Relaxed structures from a DFT study of Cl on O's site in amorphous In-Ga-Zn oxide (In:Ga:Zn = 1:3:2)

They can include metastable forms and reference structures, such as a clean host or a free molecule. Learned potentials proposed many of the starting structures, and made any amorphous part.

A periodic cell (ClGa36In12O95Zn24, charge +1), relaxed in r2SCAN:
168
Lattice="12.808 0 0 0 12.808 0 0 0 12.808" pbc="T T T"
O 0.442 2.87 0.183
Ga 4.747 4.808 0.198
Ga 1.847 7.838 0.218
O 1.518 9.654 0.16
O 7.786 12.621 0.504
O 10.459 1.577 0.576
O 10.304 7.784 0.781
O 4.763 9.543 0.756
In 1.596 1.007 0.888
O 9.971 4.462 0.872
Ga 8.11 10.868 0.861
O 5.072 6.43 1.111
O 5.134 0.35 1.217
O 7.754 2.429 1.214
O 5.322 3.559 1.381
O 12.085 10.665 1.445
O 2.623 11.973 1.383
In 10.91 12.441 1.562
Ga 6.86 0.852 1.689
O 7.915 6.97 1.681
Zn 9.649 6.111 1.812
Ga 9.954 2.84 1.862
Ga 0.427 3.593 1.957
O 2.428 7.63 1.968
O 9.483 10.889 2.111
O 2.029 2.625 2.18
Zn 0.945 11.252 2.245
O 0.106 0.29 2.279
In 10.867 9.192 2.289
O 7.053 10.327 2.272
Ga 6.33 6.664 2.484
Ga 4.03 12.381 2.497
Ga 5.367 9.601 2.576
O 0.688 5.215 2.7
In 3.924 3.01 2.811
O 11.667 3.014 2.814
Zn 7.088 3.463 2.883
O 12.403 7.967 2.887
Zn 2.471 5.948 3.055
Ga 1.355 8.425 3.237
O 10.198 0.693 3.251
O 7.029 0.672 3.492
O 8.959 2.997 3.497
O 5.691 8.044 3.468
O 4.481 10.93 3.472
O 3.725 0.973 3.666
O 10.033 5.816 3.712
O 1.399 10.156 3.742
Ga 8.294 10.436 3.736
O 3.798 4.85 3.806
O 6.844 5.409 3.848
O 9.577 9.084 3.932
In 12.134 1.119 4.091
O 5.642 2.963 4.1
In 12.309 6.289 4.145
Ga 8.683 1.032 4.267
Zn 10.605 3.775 4.446
O 1.657 7.137 4.564
Ga 8.46 5.944 4.655
Zn 5.47 1.162 4.855
O 12.119 11.941 4.948
O 1.017 1.94 5.029
Ga 5.202 4.646 5.05
O 8.764 11.916 4.968
O 7.078 9.97 5.13
Ga 2.544 1.03 5.198
Ga 0.82 10.994 5.305
O 11.967 4.795 5.533
O 2.335 12.028 5.51
O 11.506 7.691 5.634
Zn 6.066 8.325 5.588
Ga 9.845 8.467 5.624
O 4.183 8.915 5.575
O 11.152 2.238 5.671
In 4.115 10.896 5.68
O 8.345 7.363 5.849
Zn 10.538 11.641 5.955
O 5.673 12.353 5.965
O 8.335 1.46 6.137
Ga 7.293 11.496 6.146
Zn 0.294 3.312 6.233
O 4.784 6.084 6.226
In 3.03 7.306 6.182
O 3.891 1.463 6.334
Cl 8.741 4.424 6.289
O 5.791 3.741 6.57
O 0.686 9.88 6.723
O 9.979 9.929 6.747
Ga 12.654 8.248 6.919
Ga 10.004 1.711 6.988
Zn 6.843 2.267 7.089
Zn 10.903 5.18 7.183
O 1.944 3.75 7.259
O 1.13 6.993 7.293
O 10.589 0.056 7.546
O 6.504 8.114 7.574
Ga 4.194 0.316 7.743
O 10.003 6.674 7.92
Ga 8.143 7.237 7.93
O 3.915 11.315 7.91
O 7.674 11.324 7.942
In 5.527 5.07 8.101
Zn 1.093 5.249 8.131
O 3.453 7.881 8.128
O 12.239 4.191 8.167
Ga 9.129 10.291 8.338
O 5.762 0.964 8.509
O 10.007 2.851 8.456
O 12.057 8.699 8.62
Ga 2.516 2.806 8.689
Zn 0.401 10.364 8.689
Ga 5.119 8.012 8.777
O 2.904 1.01 8.93
O 7.017 3.21 8.908
O 7.391 5.896 8.951
O 4.159 3.6 9.21
Zn 1.819 7.833 9.168
O 8.925 8.642 9.165
Ga 10.628 7.756 9.27
O 0.134 12.129 9.32
Ga 11.186 12.684 9.282
Zn 6.994 12.455 9.423
Ga 3.541 10.462 9.535
Ga 8.596 2.601 9.59
Ga 11.854 3.1 9.586
Ga 5.505 2.439 9.693
O 1.896 9.667 9.676
O 10.104 11.158 9.664
O 5.027 6.362 9.757
O 1.526 6.01 9.9
O 5.008 9.42 9.937
O 8.491 0.789 9.983
O 1.089 2.712 10.021
O 11.334 1.433 10.315
In 1.646 0.306 10.475
Zn 3.334 5.936 10.685
Ga 6.882 6.122 10.754
O 11.131 6.886 10.767
O 11.431 4.222 11.032
Zn 12.759 5.686 10.986
Zn 6.478 9.84 11.137
O 3.304 11.62 11.066
O 6.248 11.732 11.05
O 5.863 1.879 11.374
O 8.763 3.114 11.371
Ga 10.008 10.511 11.395
O 8.61 6.076 11.578
O 11.558 9.571 11.594
Zn 2.029 3.216 11.75
O 6.088 4.749 11.718
O 6.49 7.844 11.724
Ga 9.776 4.656 11.827
In 4.765 0.207 11.9
O 3.306 7.564 11.904
In 8.999 0.905 11.98
O 2.872 1.38 11.996
Zn 11.991 1.667 12.137
O 3.13 4.692 12.185
O 8.417 9.791 12.164
O 0.403 12.755 12.189
Ga 11.587 7.856 12.259
O 10.27 12.045 12.318
Zn 6.937 3.183 12.434
Zn 0.066 10.805 12.371
O 0.337 6.931 12.532
Zn 8.333 7.691 12.723
Ga 4.898 7.875 12.734
Zn 3.171 10.549 12.783

A periodic cell (ClGa36In12O95Zn24, charge +1), relaxed in HSE06:
168
Lattice="12.808 0 0 0 12.808 0 0 0 12.808" pbc="T T T"
O 0.438 2.855 0.194
Ga 4.746 4.81 0.208
Ga 1.841 7.845 0.228
O 1.519 9.658 0.166
O 7.785 12.615 0.509
O 10.451 1.573 0.589
O 10.307 7.795 0.786
O 4.767 9.537 0.76
In 1.59 1.002 0.89
O 9.969 4.466 0.867
Ga 8.12 10.868 0.866
O 5.082 6.429 1.12
O 5.134 0.327 1.203
O 7.721 2.424 1.197
O 5.295 3.556 1.388
O 2.616 11.979 1.389
O 12.078 10.666 1.46
In 10.906 12.438 1.577
Ga 6.849 0.848 1.678
O 7.915 6.969 1.679
Zn 9.651 6.116 1.811
Ga 9.973 2.856 1.856
Ga 0.432 3.582 1.965
O 2.402 7.622 1.976
O 9.489 10.884 2.112
O 2.035 2.62 2.168
O 0.098 0.292 2.275
In 10.871 9.19 2.291
O 7.065 10.329 2.276
Zn 0.941 11.256 2.254
Ga 6.337 6.668 2.49
Ga 4.028 12.38 2.49
Ga 5.378 9.61 2.573
O 0.673 5.201 2.717
In 3.917 3.012 2.817
O 11.67 3.006 2.813
Zn 7.081 3.445 2.886
O 12.388 7.962 2.911
Zn 2.451 5.943 3.075
Ga 1.339 8.417 3.247
O 10.214 0.672 3.271
O 7.035 0.692 3.479
O 8.965 2.984 3.473
O 5.702 8.055 3.46
O 4.487 10.935 3.464
O 3.724 0.972 3.655
O 10.031 5.81 3.71
O 1.378 10.147 3.744
Ga 8.305 10.435 3.737
O 3.787 4.839 3.809
O 6.845 5.417 3.851
O 9.596 9.097 3.934
In 12.14 1.112 4.094
O 5.629 2.965 4.107
In 12.302 6.284 4.156
Ga 8.689 1.031 4.256
Zn 10.61 3.765 4.446
O 1.655 7.14 4.574
Ga 8.462 5.941 4.654
Zn 5.465 1.145 4.837
O 1.025 1.925 5.018
O 8.761 11.917 4.962
O 12.134 11.95 4.959
Ga 5.183 4.637 5.058
O 7.104 9.967 5.134
Ga 2.549 1.016 5.191
Ga 0.824 10.992 5.307
O 11.968 4.794 5.535
O 2.344 12.016 5.495
O 11.505 7.684 5.647
Zn 6.066 8.354 5.581
Ga 9.852 8.47 5.622
O 4.182 8.929 5.568
O 11.169 2.233 5.669
In 4.121 10.903 5.679
O 8.369 7.354 5.848
Zn 10.542 11.646 5.949
O 5.682 12.334 5.946
O 8.355 1.468 6.12
Ga 7.302 11.494 6.144
Zn 0.305 3.308 6.218
O 4.718 6.046 6.246
In 3.03 7.325 6.181
O 3.892 1.442 6.325
Cl 8.753 4.415 6.274
O 5.824 3.765 6.572
O 0.674 9.884 6.721
O 9.984 9.934 6.739
Ga 12.656 8.249 6.919
Ga 10.018 1.711 6.981
Zn 6.886 2.301 7.09
Zn 10.893 5.154 7.197
O 1.932 3.741 7.27
O 1.138 7.004 7.289
O 10.598 0.059 7.546
O 6.495 8.083 7.555
Ga 4.185 0.323 7.751
O 9.988 6.65 7.936
Ga 8.139 7.225 7.925
O 3.911 11.326 7.905
O 7.69 11.329 7.937
In 5.496 5.077 8.095
Zn 1.088 5.256 8.126
O 3.456 7.924 8.109
O 12.238 4.195 8.185
Ga 9.145 10.299 8.332
O 10.003 2.838 8.448
O 5.759 0.958 8.503
O 12.047 8.697 8.61
Ga 2.513 2.808 8.698
Zn 0.406 10.365 8.686
Ga 5.117 8.008 8.766
O 2.891 1.013 8.933
O 7.041 3.188 8.915
O 7.358 5.901 8.949
Zn 1.828 7.842 9.15
O 8.926 8.644 9.135
O 4.17 3.587 9.185
Ga 10.619 7.754 9.255
O 0.143 12.133 9.326
Ga 11.2 12.694 9.278
Zn 6.999 12.461 9.422
Ga 3.548 10.46 9.523
Ga 8.618 2.583 9.599
Ga 11.896 3.111 9.612
Ga 5.516 2.434 9.67
O 5.002 6.363 9.741
O 1.903 9.676 9.67
O 10.112 11.166 9.665
O 1.524 6.026 9.896
O 5.019 9.424 9.914
O 8.494 0.784 10.019
O 1.099 2.734 10.03
O 11.356 1.443 10.306
In 1.658 0.289 10.481
Zn 3.32 5.945 10.703
Ga 6.876 6.12 10.752
O 11.123 6.914 10.764
O 11.431 4.244 11.031
Zn 12.751 5.723 10.982
O 6.234 11.737 11.045
Zn 6.471 9.845 11.133
O 3.313 11.619 11.061
O 5.834 1.884 11.358
O 8.769 3.109 11.374
Ga 10.005 10.533 11.399
O 8.606 6.069 11.57
O 11.543 9.587 11.607
O 6.081 4.764 11.729
O 6.481 7.84 11.722
Zn 2.035 3.201 11.773
Ga 9.774 4.653 11.824
In 4.765 0.209 11.891
O 3.305 7.563 11.928
In 8.991 0.906 12.007
O 2.863 1.36 12.001
Zn 11.988 1.637 12.146
O 3.138 4.685 12.186
O 8.418 9.805 12.164
O 0.411 12.752 12.187
Ga 11.575 7.873 12.257
O 10.267 12.056 12.335
Zn 6.923 3.179 12.409
Zn 0.061 10.802 12.387
O 0.326 6.958 12.531
Zn 8.326 7.682 12.719
Ga 4.9 7.869 12.746
Zn 3.169 10.55 12.786

A periodic cell (Ga36In12O96Zn24), relaxed in r2SCAN:
168
Lattice="12.808 0 0 0 12.808 0 0 0 12.808" pbc="T T T"
Ga 4.869 7.838 0.013
Zn 3.209 10.577 0.036
O 0.52 2.833 0.221
O 1.513 9.754 0.219
Ga 1.815 7.933 0.267
Ga 4.815 4.72 0.371
O 10.455 1.582 0.475
O 7.882 12.715 0.577
O 9.941 4.472 0.805
O 10.347 7.829 0.763
O 4.766 9.528 0.805
In 1.644 1.018 0.903
Ga 8.134 10.937 0.856
O 5.156 0.326 1.185
O 7.787 2.515 1.162
O 5.08 6.406 1.196
O 12.074 10.67 1.453
O 2.669 12.016 1.454
In 10.892 12.444 1.483
Ga 6.835 0.971 1.623
O 5.343 3.525 1.659
Zn 9.674 6.138 1.717
O 7.953 7.049 1.673
Ga 9.938 2.865 1.788
Ga 0.493 3.591 1.99
O 2.426 7.709 2.003
O 9.496 10.901 2.133
O 0.11 0.289 2.233
O 2.132 2.658 2.199
Zn 0.958 11.242 2.223
In 10.863 9.195 2.314
O 7.06 10.44 2.301
Ga 6.4 6.696 2.498
Ga 5.408 9.653 2.597
Ga 4.101 12.454 2.55
O 0.773 5.222 2.718
O 11.685 3.03 2.774
O 12.423 8.01 2.937
Zn 7.028 3.459 2.955
In 3.918 3.108 3.112
Zn 2.52 6.026 3.081
O 10.204 0.72 3.176
Ga 1.363 8.469 3.305
O 8.967 3.055 3.423
O 6.964 0.938 3.456
O 5.766 8.089 3.474
O 4.496 10.961 3.511
O 10.154 5.911 3.563
Ga 8.335 10.498 3.738
O 3.858 1.026 3.783
O 3.976 5.078 3.812
O 6.921 5.423 3.807
O 1.401 10.205 3.779
In 12.155 1.107 4.03
O 9.643 9.19 4.018
In 12.299 6.292 4.125
Ga 8.685 1.125 4.153
Zn 10.631 3.797 4.463
O 5.656 3.133 4.571
Ga 8.62 5.804 4.602
O 1.672 7.176 4.612
O 1.115 1.91 4.91
O 8.742 12.009 4.964
O 12.116 11.96 4.963
Zn 5.563 1.246 5.108
O 7.132 10.016 5.149
Ga 5.351 4.919 5.151
Ga 2.612 1.004 5.27
Ga 0.812 11.011 5.356
O 12.088 4.826 5.547
Zn 6.176 8.378 5.528
O 2.361 12.011 5.549
O 11.288 2.245 5.648
O 4.247 8.84 5.576
O 8.272 7.297 5.676
O 11.419 7.62 5.697
Ga 9.767 8.434 5.683
In 4.139 10.847 5.706
O 9.311 4.605 5.811
O 8.392 1.671 5.933
Zn 10.518 11.614 5.933
O 5.677 12.341 6.034
Zn 0.315 3.275 6.058
Ga 7.314 11.532 6.176
In 3.003 7.306 6.271
O 3.89 1.46 6.505
O 4.29 5.633 6.539
Zn 7.909 3.446 6.621
O 6.777 5.008 6.57
O 0.59 9.88 6.758
O 9.894 9.93 6.788
Ga 10.028 1.72 6.869
Ga 12.592 8.223 6.933
Zn 10.707 5.145 7.105
O 1.722 3.697 7.303
O 1.121 7.029 7.356
O 10.627 0.117 7.482
Ga 7.824 6.575 7.517
O 6.446 7.856 7.495
Ga 3.982 0.23 7.886
O 9.692 6.719 7.907
O 3.772 11.216 7.883
O 7.652 11.306 7.978
O 9.487 3.019 8.069
Zn 0.927 5.262 8.101
O 3.437 8.121 8.161
In 5.412 4.898 8.268
O 11.987 4.404 8.352
Ga 9.165 10.353 8.418
O 11.908 8.615 8.606
Ga 2.371 2.761 8.69
O 6.712 3.069 8.716
O 2.495 0.928 8.803
Ga 5.124 7.929 8.78
Zn 0.261 10.242 8.793
O 7.314 5.72 9.107
O 5.252 0.554 9.178
O 4.041 3.46 9.206
Zn 1.814 7.787 9.209
Ga 11.252 12.779 9.22
Ga 10.426 7.712 9.289
O 0.108 12.043 9.376
Ga 8.371 2.649 9.457
Ga 3.509 10.277 9.48
Zn 6.932 12.354 9.474
O 10.076 11.413 9.644
Ga 5.387 2.299 9.745
Ga 12.056 3.246 9.736
O 9.168 9.035 9.737
O 4.919 6.334 9.793
O 1.812 9.615 9.769
O 8.318 0.87 9.948
O 1.547 5.977 9.908
O 5.106 9.417 9.861
O 1.098 2.921 10.103
O 11.322 1.573 10.196
In 1.69 0.082 10.533
O 11.106 6.841 10.744
Zn 3.292 5.925 10.827
Ga 6.876 6.134 10.852
Zn 12.787 5.742 11.01
O 3.357 11.513 11.049
O 8.768 3.223 11.183
O 11.523 4.232 11.219
Zn 6.49 9.772 11.189
Ga 9.913 10.38 11.21
O 6.399 11.666 11.226
O 5.831 1.967 11.48
O 11.56 9.595 11.515
O 8.621 6.148 11.611
In 4.837 0.16 11.823
Zn 2.123 3.183 11.802
Ga 9.794 4.721 11.766
O 6.427 7.813 11.769
In 9.025 0.837 11.87
O 2.885 1.302 11.935
O 6.104 4.777 11.851
O 3.275 7.59 11.971
Zn 12.017 1.727 12.102
Ga 11.566 7.895 12.192
O 0.374 12.775 12.199
Zn 7.089 3.219 12.335
O 3.217 4.642 12.302
O 8.376 9.765 12.252
O 10.177 11.919 12.28
Zn 12.794 10.817 12.371
O 0.337 7.021 12.518
Zn 8.349 7.776 12.732

A periodic cell (ClGa36In12O95Zn24, charge -1), relaxed in r2SCAN:
168
Lattice="12.808 0 0 0 12.808 0 0 0 12.808" pbc="T T T"
Zn 3.185 10.545 0.05
O 0.53 2.907 0.221
Ga 4.822 4.782 0.245
Ga 1.833 7.777 0.221
O 1.558 9.601 0.242
O 10.507 1.619 0.42
O 7.774 12.606 0.377
In 1.501 0.976 0.841
O 9.932 4.375 0.84
O 10.309 7.725 0.795
O 4.794 9.537 0.791
Ga 8.175 10.894 0.828
O 7.782 2.405 1.069
O 5.118 0.378 1.237
O 5.097 6.425 1.169
O 12.1 10.593 1.4
O 2.622 11.989 1.441
In 10.984 12.434 1.378
O 5.344 3.568 1.479
Ga 6.895 0.837 1.59
O 7.939 6.908 1.706
Ga 9.87 2.689 1.846
Zn 9.65 5.999 1.813
Ga 0.44 3.541 2.024
O 2.368 7.553 1.989
O 9.541 10.906 2.074
Zn 0.951 11.192 2.197
O 0.069 0.243 2.255
O 2.01 2.527 2.261
In 10.845 9.175 2.283
O 7.109 10.396 2.257
Ga 6.354 6.696 2.536
Ga 5.435 9.68 2.583
Ga 4.014 12.447 2.55
O 11.634 3.008 2.839
Zn 7.013 3.462 2.777
O 0.673 5.157 2.792
O 10.081 0.837 2.885
In 3.902 2.974 2.864
O 12.331 7.904 2.948
Zn 2.452 5.918 3.112
Ga 1.287 8.366 3.245
O 7.134 0.632 3.367
O 8.839 3.084 3.43
O 5.817 8.14 3.487
O 4.485 10.963 3.471
O 1.351 10.105 3.732
Ga 8.333 10.56 3.747
O 3.751 0.982 3.825
O 10.014 5.8 3.751
O 3.766 4.817 3.856
O 6.793 5.447 3.917
O 9.558 9.129 3.945
In 11.985 1.093 4
O 5.643 2.958 4.101
In 12.263 6.199 4.203
Ga 8.79 1.085 4.299
Zn 10.474 3.723 4.451
O 1.628 7.113 4.596
Ga 8.429 5.932 4.694
Zn 5.756 1.131 4.751
O 12.069 11.944 4.877
O 8.926 11.985 4.883
O 0.871 1.867 4.987
Ga 5.198 4.641 5.073
O 7.031 10.29 5.131
Ga 2.454 1.023 5.249
Ga 0.763 10.999 5.258
O 10.343 1.833 5.368
O 4.224 8.895 5.519
O 2.286 12.007 5.472
O 11.88 4.63 5.596
Zn 6.181 8.547 5.579
Ga 9.849 8.472 5.621
O 11.483 7.602 5.691
In 4.055 10.865 5.666
O 8.297 7.415 5.813
O 7.604 1.059 5.926
Zn 10.545 11.688 5.993
O 5.376 12.45 6.046
Ga 7.278 11.907 6.116
In 3.053 7.324 6.193
Zn 0.333 3.204 6.283
Cl 8.75 4.406 6.341
O 4.699 6.017 6.303
O 5.788 3.726 6.568
O 3.359 1.56 6.745
O 0.613 9.914 6.703
O 10.019 9.921 6.744
Ga 12.655 8.255 6.928
Zn 6.81 2.248 7.151
Zn 11.032 5.321 7.24
Ga 10.251 1.835 7.271
O 1.876 3.812 7.289
O 1.169 7.047 7.288
O 10.489 0.003 7.592
O 6.49 8.177 7.559
O 11.981 2.412 7.651
Ga 4.207 0.217 7.758
O 9.946 6.76 7.879
Ga 8.11 7.305 7.933
O 3.825 11.238 7.941
O 7.649 11.382 7.877
In 5.535 5.028 8.125
O 3.45 8.032 8.112
Zn 1.193 5.314 8.172
Ga 9.115 10.374 8.285
Ga 2.697 2.614 8.403
O 5.765 0.922 8.496
O 12.067 8.683 8.637
O 12.165 4.881 8.743
Zn 0.386 10.374 8.692
Ga 5.113 8.024 8.772
O 7.025 3.189 8.924
O 7.38 5.943 8.945
O 4.189 3.558 9.125
O 3.135 0.948 9.207
Zn 1.849 7.871 9.201
O 8.897 8.719 9.157
Ga 8.75 2.483 9.282
Ga 10.589 7.797 9.26
O 0.158 12.159 9.272
Ga 11.217 12.72 9.291
Ga 12.209 3.076 9.383
Zn 6.984 12.421 9.421
Ga 3.526 10.439 9.599
O 10.149 11.138 9.637
Ga 5.507 2.384 9.674
O 5.02 6.372 9.746
O 1.848 9.69 9.749
O 8.476 0.739 9.938
O 1.624 6.081 9.932
O 1.2 2.684 9.952
O 5 9.389 9.988
O 11.299 1.535 10.234
In 1.633 0.304 10.506
Zn 12.659 5.688 10.714
Zn 3.373 5.93 10.742
Ga 6.885 6.132 10.754
O 11.038 6.872 10.751
O 6.204 11.714 11.029
O 8.814 3.101 11.143
O 11.475 4.113 11.133
O 3.312 11.565 11.149
Zn 6.483 9.834 11.164
Ga 10.013 10.456 11.343
O 5.816 1.884 11.379
O 8.6 6.049 11.587
O 11.555 9.506 11.577
Zn 2.126 3.196 11.688
O 6.117 4.752 11.732
Ga 9.768 4.615 11.778
O 6.498 7.823 11.76
In 4.731 0.206 11.898
In 9.047 0.913 11.882
Zn 11.81 2.353 12.016
O 3.333 7.547 11.957
O 2.86 1.374 12.058
Zn 7.071 3.159 12.221
O 3.211 4.659 12.218
O 8.428 9.753 12.157
O 0.464 12.594 12.177
Ga 11.574 7.79 12.253
Zn 0.126 10.694 12.315
O 10.233 11.996 12.256
O 0.34 6.901 12.451
Zn 8.35 7.654 12.751
Ga 4.917 7.866 12.785

A periodic cell (ClGa36In12O95Zn24, charge -1), relaxed in HSE06:
168
Lattice="12.808 0 0 0 12.808 0 0 0 12.808" pbc="T T T"
Zn 3.182 10.548 0.051
O 0.526 2.899 0.234
Ga 1.826 7.782 0.229
O 1.559 9.603 0.242
Ga 4.823 4.782 0.255
O 10.498 1.619 0.424
O 7.781 12.598 0.379
In 1.494 0.973 0.838
O 10.314 7.731 0.798
O 4.798 9.532 0.794
Ga 8.184 10.891 0.832
O 9.913 4.369 0.854
O 7.754 2.396 1.064
O 5.12 0.35 1.219
O 5.11 6.423 1.177
O 12.093 10.593 1.412
O 2.615 11.996 1.446
In 10.98 12.43 1.387
O 5.318 3.563 1.487
Ga 6.887 0.824 1.578
O 7.938 6.914 1.71
Zn 9.647 6.002 1.82
Ga 9.877 2.686 1.853
Ga 0.441 3.531 2.035
O 2.34 7.547 1.996
O 9.546 10.898 2.073
O 0.059 0.247 2.246
Zn 0.947 11.197 2.2
O 2.015 2.526 2.25
In 10.847 9.171 2.281
O 7.118 10.4 2.261
Ga 6.36 6.704 2.546
Ga 4.012 12.449 2.541
Ga 5.444 9.689 2.58
O 11.635 2.997 2.842
Zn 7.002 3.431 2.78
O 0.657 5.145 2.814
O 10.091 0.831 2.887
In 3.893 2.981 2.874
O 12.317 7.9 2.97
Zn 2.43 5.916 3.133
Ga 1.272 8.361 3.254
O 7.133 0.647 3.353
O 8.838 3.065 3.426
O 5.818 8.152 3.481
O 4.489 10.969 3.462
O 1.331 10.101 3.73
Ga 8.34 10.558 3.749
O 3.748 0.983 3.813
O 10.009 5.789 3.757
O 3.761 4.814 3.857
O 6.793 5.462 3.93
O 9.571 9.138 3.945
In 11.987 1.088 3.996
O 5.625 2.963 4.109
In 12.252 6.197 4.213
Ga 8.79 1.086 4.29
Zn 10.477 3.713 4.455
O 1.628 7.121 4.606
Zn 5.758 1.126 4.74
Ga 8.432 5.926 4.706
O 8.922 11.99 4.875
O 12.081 11.957 4.884
O 0.875 1.855 4.975
Ga 5.194 4.648 5.073
O 7.044 10.294 5.133
Ga 2.457 1.015 5.242
Ga 0.765 11.001 5.255
O 10.347 1.824 5.366
O 4.22 8.911 5.526
O 2.292 12 5.46
O 11.884 4.634 5.597
Ga 9.857 8.476 5.618
Zn 6.177 8.568 5.582
O 11.486 7.606 5.696
In 4.059 10.875 5.658
O 8.322 7.408 5.818
O 7.597 1.06 5.911
Zn 10.545 11.696 5.984
O 5.38 12.441 6.036
Ga 7.281 11.912 6.113
In 3.053 7.339 6.192
Zn 0.343 3.199 6.271
Cl 8.774 4.395 6.343
O 4.649 5.996 6.313
O 5.846 3.773 6.562
O 3.358 1.554 6.735
O 0.608 9.918 6.694
O 10.021 9.928 6.734
Ga 12.659 8.259 6.925
Zn 6.837 2.272 7.141
Ga 10.266 1.827 7.268
O 1.867 3.806 7.304
Zn 11.024 5.293 7.257
O 1.172 7.054 7.287
O 6.485 8.149 7.548
O 10.504 0 7.595
O 11.991 2.406 7.641
Ga 4.205 0.222 7.755
O 9.943 6.742 7.891
Ga 8.113 7.298 7.934
O 3.828 11.248 7.936
O 7.667 11.392 7.87
In 5.517 5.042 8.118
O 3.457 8.034 8.103
Zn 1.188 5.32 8.177
Ga 9.129 10.383 8.278
Ga 2.699 2.613 8.402
O 5.763 0.923 8.484
O 12.061 8.693 8.623
Zn 0.403 10.382 8.679
O 12.167 4.859 8.754
Ga 5.113 8.018 8.767
O 7.046 3.174 8.926
O 7.358 5.951 8.948
O 4.206 3.548 9.093
O 8.903 8.723 9.128
O 3.118 0.946 9.193
Ga 10.59 7.803 9.244
Zn 1.855 7.876 9.186
Ga 8.762 2.47 9.297
O 0.164 12.161 9.283
Ga 11.228 12.723 9.291
Ga 12.23 3.057 9.37
Zn 6.989 12.431 9.415
Ga 3.535 10.444 9.589
O 10.147 11.146 9.643
Ga 5.52 2.383 9.652
O 5.007 6.368 9.739
O 1.862 9.696 9.73
O 1.616 6.095 9.935
O 8.483 0.736 9.963
O 1.208 2.682 9.959
O 5.008 9.392 9.967
O 11.315 1.541 10.225
In 1.64 0.303 10.508
Zn 12.642 5.695 10.712
O 11.04 6.899 10.741
Zn 3.359 5.94 10.755
Ga 6.883 6.127 10.758
O 6.196 11.72 11.02
O 3.324 11.565 11.145
O 8.812 3.09 11.154
O 11.459 4.128 11.15
Zn 6.475 9.839 11.159
Ga 10.012 10.469 11.348
O 5.793 1.885 11.359
O 8.6 6.042 11.586
O 11.544 9.517 11.589
Zn 2.13 3.185 11.708
O 6.119 4.76 11.748
Ga 9.755 4.604 11.795
O 6.491 7.82 11.761
In 4.73 0.207 11.886
In 9.046 0.906 11.899
Zn 11.796 2.374 12.02
O 3.334 7.543 11.982
O 2.856 1.359 12.061
Zn 7.055 3.147 12.208
O 3.224 4.651 12.214
Ga 11.568 7.799 12.249
O 8.429 9.762 12.158
O 0.484 12.59 12.173
Zn 0.122 10.694 12.325
O 10.235 12 12.271
O 0.331 6.919 12.456
Zn 8.346 7.646 12.751
Ga 4.92 7.86 12.798
